Relaxed crystal structures

Cu8Hg3WSi4Te8Se8 (C2), relaxed in r2SCAN+rVV10:
{"group": "C2", "cell": {"a": 11.791, "b": 11.828, "c": 12.644, "beta": 116.81}, "sites": [["Cu", "4c", 0.1353, 0, 0.2513], ["Cu", "4c", 0.1363, 0.2481, 0.7473], ["Cu", "4c", 0.1379, 0.7553, 0.7492], ["Cu", "4c", 0.1431, 0.4998, 0.2511], ["Hg", "2a", 0, 0.2508, 0], ["Hg", "2a", 0, 0.7519, 0], ["Hg", "2b", 0, 0.5002, 0.5], ["W", "2b", 0, 0.0125, 0.5], ["Si", "4c", 0.2467, 0.4875, 0.993], ["Si", "4c", 0.2472, 0.7361, 0.5011], ["Te", "4c", 0.0611, 0.8731, 0.3724], ["Te", "4c", 0.0629, 0.6127, 0.8556], ["Te", "4c", 0.0697, 0.3591, 0.3607], ["Te", "4c", 0.0718, 0.1093, 0.8654], ["Se", "4c", 0.1892, 0.1254, 0.6228], ["Se", "4c", 0.2004, 0.3856, 0.1251], ["Se", "4c", 0.2023, 0.6333, 0.6334], ["Se", "4c", 0.2029, 0.8824, 0.1356]]}

Cu8Hg3WSi4Te8Se8 (P1), relaxed in r2SCANh:
{"group": "P1", "cell": {"a": 8.363, "b": 12.681, "c": 8.428, "alpha": 108.75, "beta": 90.17, "gamma": 108.54}, "sites": [["Cu", "1a", 0.8915, 0.7499, 0.3859], ["Cu", "1a", 0.3748, 0.7501, 0.3572], ["Cu", "1a", 0.6496, 0.2478, 0.6323], ["Cu", "1a", 0.1138, 0.2477, 0.6068], ["Cu", "1a", 0.4001, 0.7501, 0.893], ["Cu", "1a", 0.8687, 0.7509, 0.8656], ["Cu", "1a", 0.1415, 0.2466, 0.1395], ["Cu", "1a", 0.6206, 0.2477, 0.1163], ["W", "1a", 0.7661, -0.0049, 0.2368], ["Hg", "1a", 0.508, 0.5007, 0.5008], ["Hg", "1a", 0.2563, -0.0011, 0.7498], ["Hg", "1a", 1.0077, 0.5001, 0.001], ["Si", "1a", 0.244, -0.0039, 0.2653], ["Si", "1a", 0.997, 0.5048, 0.5157], ["Si", "1a", 0.7423, 0.0029, 0.763], ["Si", "1a", 0.4908, 0.492, 0.0096], ["Te", "1a", 0.304, 0.6433, 0.5742], ["Te", "1a", 0.6921, 0.8735, 0.4444], ["Te", "1a", 0.0468, 0.1391, 0.822], ["Te", "1a", 0.4336, 0.3569, 0.702], ["Te", "1a", 0.7928, 0.6334, 0.0693], ["Te", "1a", 0.1866, 0.861, 0.9615], ["Te", "1a", 0.5664, 0.1246, 0.3152], ["Te", "1a", 0.9382, 0.3658, 0.214], ["Se", "1a", 0.3434, 0.6234, 0.0644], ["Se", "1a", 0.1884, 0.8675, 0.4144], ["Se", "1a", 0.0701, 0.1189, 0.3124], ["Se", "1a", 0.943, 0.376, 0.6651], ["Se", "1a", 0.8427, 0.633, 0.57], ["Se", "1a", 0.6948, 0.8791, 0.9329], ["Se", "1a", 0.5925, 0.1321, 0.8196], ["Se", "1a", 0.4376, 0.3667, 0.1666]]}

Cu8Hg4TcSi3Te8Se8 (C2), relaxed in r2SCAN+rVV10:
{"group": "C2", "cell": {"a": 11.862, "b": 11.903, "c": 12.63, "beta": 116.92}, "sites": [["Cu", "4c", 0.1102, 0, 0.7509], ["Cu", "4c", 0.1122, 0.246, 0.2512], ["Cu", "4c", 0.1119, 0.7512, 0.2502], ["Cu", "4c", 0.1145, 0.4996, 0.7484], ["Hg", "4c", 0.2429, 0.2512, 0.9856], ["Hg", "4c", 0.2481, 0.4974, 0.4952], ["Tc", "2a", 0, 0.4811, 0], ["Si", "2a", 0, 0.9843, 0], ["Si", "2b", 0, 0.2337, 0.5], ["Si", "2b", 0, 0.7343, 0.5], ["Te", "4c", 0.1798, 0.6059, 0.1399], ["Te", "4c", 0.1805, 0.8565, 0.6406], ["Te", "4c", 0.1812, 0.1097, 0.1348], ["Te", "4c", 0.1818, 0.3578, 0.6372], ["Se", "4c", 0.0454, 0.3816, 0.8617], ["Se", "4c", 0.0481, 0.6324, 0.3694], ["Se", "4c", 0.0496, 0.1305, 0.3712], ["Se", "4c", 0.0501, 0.8811, 0.8716]]}

Cu8Hg3TaSi4Te8Se8 (C2), relaxed in r2SCAN+rVV10:
{"group": "C2", "cell": {"a": 11.777, "b": 11.832, "c": 12.714, "beta": 116.81}, "sites": [["Cu", "4c", 0.1352, 0, 0.7488], ["Cu", "4c", 0.1369, 0.7506, 0.2497], ["Cu", "4c", 0.1381, 0.5045, 0.7503], ["Cu", "4c", 0.1424, 0.2496, 0.2501], ["Hg", "2a", 0, 0.5009, 0], ["Hg", "2a", 0, 0.9997, 0], ["Hg", "2b", 0, 0.2489, 0.5], ["Ta", "2b", 0, 0.765, 0.5], ["Si", "4c", 0.2446, 0.4866, 0.5009], ["Si", "4c", 0.2469, 0.2371, 0.9947], ["Te", "4c", 0.0611, 0.6226, 0.3681], ["Te", "4c", 0.0639, 0.3621, 0.8569], ["Te", "4c", 0.0713, 0.1096, 0.3613], ["Te", "4c", 0.0714, 0.8591, 0.8651], ["Se", "4c", 0.1933, 0.8794, 0.6265], ["Se", "4c", 0.1999, 0.135, 0.1253], ["Se", "4c", 0.2011, 0.3834, 0.6336], ["Se", "4c", 0.2027, 0.6328, 0.1336]]}

Cu8Hg4AuSi3Te8Se8 (C2), relaxed in r2SCAN+rVV10:
{"group": "C2", "cell": {"a": 11.823, "b": 11.788, "c": 12.883, "beta": 117.23}, "sites": [["Cu", "4c", 0.1246, 0, 0.742], ["Cu", "4c", 0.1401, 0.2498, 0.2487], ["Cu", "4c", 0.1413, 0.4983, 0.7555], ["Cu", "4c", 0.1458, 0.7554, 0.2554], ["Hg", "4c", 0.2413, 0.5062, 0.4885], ["Hg", "4c", 0.2454, 0.2576, 0.9801], ["Au", "2a", 0, 0.5399, 0], ["Si", "2a", 0, 0.018, 0], ["Si", "2b", 0, 0.2698, 0.5], ["Si", "2b", 0, 0.7665, 0.5], ["Te", "4c", 0.0355, 0.3914, 0.8573], ["Te", "4c", 0.0362, 0.645, 0.3557], ["Te", "4c", 0.0432, 0.888, 0.8645], ["Te", "4c", 0.0526, 0.1425, 0.3681], ["Se", "4c", 0.1765, 0.3739, 0.6256], ["Se", "4c", 0.1771, 0.8674, 0.6296], ["Se", "4c", 0.1798, 0.1196, 0.1242], ["Se", "4c", 0.2013, 0.6203, 0.1518]]}

AgCu8Hg4Si3Te8Se8 (C2), relaxed in r2SCAN+rVV10:
{"group": "C2", "cell": {"a": 11.805, "b": 11.815, "c": 12.899, "beta": 117.18}, "sites": [["Ag", "2a", 0, 0, 0], ["Cu", "4c", 0.1096, 0.284, 0.2493], ["Cu", "4c", 0.1103, 0.7744, 0.256], ["Cu", "4c", 0.113, 0.5342, 0.7542], ["Cu", "4c", 0.1163, 0.03, 0.7431], ["Hg", "4c", 0.2332, 0.7767, 0.9798], ["Hg", "4c", 0.2447, 0.0265, 0.4855], ["Si", "2a", 0, 0.5143, 0], ["Si", "2b", 0, 0.2662, 0.5], ["Si", "2b", 0, 0.7628, 0.5], ["Te", "4c", 0.1799, 0.643, 0.1355], ["Te", "4c", 0.1809, 0.3867, 0.6449], ["Te", "4c", 0.1817, 0.1437, 0.1446], ["Te", "4c", 0.1839, 0.8913, 0.6304], ["Se", "4c", 0.0461, 0.1657, 0.369], ["Se", "4c", 0.0466, 0.9096, 0.8472], ["Se", "4c", 0.0528, 0.6573, 0.3765], ["Se", "4c", 0.0555, 0.4128, 0.8755]]}
